Relaxed crystal structures

Zr2VSi (I4/mmm), relaxed in r2SCAN:
{"group": "I4/mmm", "cell": {"a": 3.583, "c": 25.241}, "sites": [["Zr", "4e", 0, 0, 0.0671], ["Zr", "4e", 0, 0, 0.3562], ["V", "4d", 0, 0.5, 0.25], ["Si", "4e", 0, 0, 0.1795]]}

Zr2VSi (P42/n), relaxed in r2SCAN:
{"group": "P4_2/n", "origin": 2, "cell": {"a": 10.664, "c": 5.339}, "sites": [["V", "8g", 0.1654, 0.6464, 0.7172], ["Zr", "8g", 0.1058, 0.2716, 0.5271], ["Zr", "8g", 0.0702, 0.5378, 0.2471], ["Si", "8g", 0.0372, 0.2884, 0.037]]}

Zr2VSi (P4/nmm), relaxed in r2SCAN:
{"group": "P4/nmm", "origin": 1, "cell": {"a": 3.642, "c": 11.085}, "sites": [["V", "2a", 0, 0, 0], ["Si", "2c", 0, 0.5, 0.1595], ["Zr", "2c", 0.5, 0, 0.2379], ["Zr", "2c", 0, 0.5, 0.4153]]}

Zr2VSi (P4/n), relaxed in r2SCAN:
{"group": "P4/n", "origin": 2, "cell": {"a": 6.655, "c": 32.773}, "sites": [["V", "2c", 0.25, 0.25, 0.0191], ["V", "8g", 0.6473, 0.453, 0.0234], ["V", "2c", 0.75, 0.75, 0.0749], ["V", "8g", 0.3535, 0.5634, 0.0665], ["Si", "2c", 0.25, 0.25, 0.102], ["Zr", "8g", 0.5933, 0.4184, 0.1353], ["Zr", "8g", 0.4069, 0.5931, 0.2183], ["Zr", "8g", 0.5923, 0.4078, 0.2983], ["Zr", "8g", 0.4075, 0.5925, 0.3792], ["Zr", "8g", 0.5923, 0.4077, 0.4596], ["Si", "2c", 0.25, 0.25, 0.1785], ["Si", "2c", 0.75, 0.75, 0.1767], ["Si", "2c", 0.25, 0.25, 0.2584], ["Si", "2c", 0.75, 0.75, 0.258], ["Si", "2c", 0.25, 0.25, 0.3389], ["Si", "2c", 0.75, 0.75, 0.3389], ["Si", "2c", 0.25, 0.25, 0.4195], ["Si", "2c", 0.75, 0.75, 0.4192], ["Si", "2c", 0.25, 0.25, 0.4999]]}

Zr2VSi (P4/nmm), relaxed in r2SCAN:
{"group": "P4/nmm", "origin": 1, "cell": {"a": 3.69, "c": 105.606}, "sites": [["V", "4f", 0, 0, 0.0342], ["V", "4f", 0, 0, 0.1025], ["V", "4f", 0, 0, 0.1709], ["V", "4f", 0, 0, 0.2393], ["V", "4f", 0, 0, 0.3076], ["Si", "2c", 0, 0.5, 0.0509], ["Si", "2c", 0, 0.5, 0.1192], ["Si", "2c", 0, 0.5, 0.1876], ["Si", "2c", 0, 0.5, 0.256], ["Si", "2c", 0, 0.5, 0.3242], ["Si", "2c", 0.5, 0, 0.0175], ["Si", "2c", 0.5, 0, 0.0859], ["Si", "2c", 0.5, 0, 0.1542], ["Si", "2c", 0.5, 0, 0.2226], ["Si", "2c", 0.5, 0, 0.2909], ["Zr", "2c", 0.5, 0, 0.0587], ["Zr", "2c", 0.5, 0, 0.1271], ["Zr", "2c", 0.5, 0, 0.1954], ["Zr", "2c", 0.5, 0, 0.2638], ["Zr", "2c", 0.5, 0, 0.3322], ["Zr", "2c", 0, 0.5, 0.0097], ["Zr", "2c", 0, 0.5, 0.078], ["Zr", "2c", 0, 0.5, 0.1464], ["Zr", "2c", 0, 0.5, 0.2147], ["Zr", "2c", 0, 0.5, 0.2831], ["Zr", "2c", 0, 0.5, 0.3511], ["Zr", "2c", 0.5, 0, 0.3678], ["Zr", "2c", 0, 0.5, 0.3821], ["Zr", "2c", 0.5, 0, 0.3972], ["Zr", "2c", 0, 0.5, 0.4135], ["Zr", "2c", 0.5, 0, 0.4298], ["Zr", "2c", 0, 0.5, 0.4454], ["Zr", "2c", 0.5, 0, 0.4607], ["Zr", "2c", 0, 0.5, 0.4764], ["Zr", "2c", 0.5, 0, 0.4921]]}

Zr2VSi (Pbcm), relaxed in r2SCAN:
{"group": "Pbcm", "cell": {"a": 53.102, "b": 5.246, "c": 5.194}, "sites": [["V", "4c", 0, 0.25, 0], ["V", "4c", 0.1359, 0.25, 0], ["V", "4c", 0.1359, 0.75, 0], ["V", "4c", 0.2717, 0.25, 0], ["V", "4c", 0.272, 0.75, 0], ["Si", "4d", 0.0332, 0, 0.25], ["Si", "4d", 0.1691, 0.0002, 0.25], ["Si", "4d", 0.3049, 0.0029, 0.25], ["Si", "4d", 0.1027, 0.5, 0.25], ["Si", "4d", 0.2387, 0.5008, 0.25], ["Zr", "4d", 0.0487, 0.5, 0.25], ["Zr", "4d", 0.1846, 0.5002, 0.25], ["Zr", "4d", 0.3207, 0.5053, 0.25], ["Zr", "4d", 0.0872, 0, 0.25], ["Zr", "4d", 0.2231, 0.0006, 0.25], ["Zr", "4d", 0.3582, 0.0326, 0.25], ["Zr", "4d", 0.3912, 0.5641, 0.25], ["Zr", "4d", 0.4218, 0.0697, 0.25], ["Zr", "4d", 0.453, 0.5693, 0.25], ["Zr", "4d", 0.4843, 0.0685, 0.25]]}

Zr2VSi (P21/m), relaxed in r2SCAN:
{"group": "P2_1/m", "cell": {"a": 6.426, "b": 3.575, "c": 7.07, "beta": 112.84}, "sites": [["V", "2e", 0.1548, 0.25, 0.0631], ["Si", "2e", 0.1689, 0.75, 0.8153], ["Zr", "2e", 0.8469, 0.25, 0.5903], ["Zr", "2e", 0.4734, 0.25, 0.7947]]}

Zr2VSi (C2/m), relaxed in r2SCAN:
{"group": "C2/m", "cell": {"a": 15.557, "b": 5.174, "c": 32.449, "beta": 89.6}, "sites": [["V", "4g", 0, 0.2499, 0], ["V", "8j", 0.1667, 0.25, 0], ["V", "8j", -0.0033, 0.2508, 0.2233], ["V", "8j", 0.1633, 0.2511, 0.223], ["V", "8j", 0.3304, 0.2507, 0.2236], ["Si", "4i", 0.9159, 0, 0.0545], ["Si", "4i", 0.2492, 0, 0.0545], ["Si", "4i", 0.5825, 0, 0.0544], ["Si", "4i", 0.9125, 0, 0.278], ["Si", "4i", 0.2461, 0, 0.2768], ["Si", "4i", 0.5798, 0, 0.2774], ["Si", "4i", 0.0807, 0, 0.1687], ["Si", "4i", 0.414, 0, 0.1689], ["Si", "4i", 0.7478, 0, 0.1688], ["Zr", "4i", 0.0821, 0, 0.0802], ["Zr", "4i", 0.4155, 0, 0.0803], ["Zr", "4i", 0.7488, 0, 0.0803], ["Zr", "4i", 0.0788, 0, 0.3017], ["Zr", "4i", 0.4122, 0, 0.3056], ["Zr", "4i", 0.7464, 0, 0.3055], ["Zr", "4i", 0.9146, 0, 0.1431], ["Zr", "4i", 0.2478, 0, 0.1431], ["Zr", "4i", 0.5813, 0, 0.143], ["Zr", "4i", 0.9308, 0, 0.3679], ["Zr", "4i", 0.2252, 0, 0.3621], ["Zr", "4i", 0.5799, 0, 0.3656], ["Zr", "4i", 0.1025, 0, 0.4278], ["Zr", "4i", 0.3903, 0, 0.4092], ["Zr", "4i", 0.7444, 0, 0.4201], ["Zr", "4i", 0.9162, 0, 0.4714], ["Zr", "4i", 0.276, 0, 0.4805], ["Zr", "4i", 0.5553, 0, 0.4655]]}

Zr2VSi (P-421m), relaxed in r2SCAN:
{"group": "P-42_1m", "cell": {"a": 5.207, "c": 21.444}, "sites": [["Zr", "4e", 0.2108, 0.7108, 0.0364], ["Zr", "4e", 0.2267, 0.7267, 0.8825], ["Zr", "4e", 0.2464, 0.7464, 0.2101], ["Zr", "4e", 0.2495, 0.7495, 0.5477], ["V", "2c", 0, 0.5, 0.3308], ["V", "2c", 0, 0.5, 0.668], ["V", "4d", 0, 0, 0.3315], ["Si", "4e", 0.2479, 0.7479, 0.7503], ["Si", "4e", 0.2492, 0.7492, 0.4136]]}
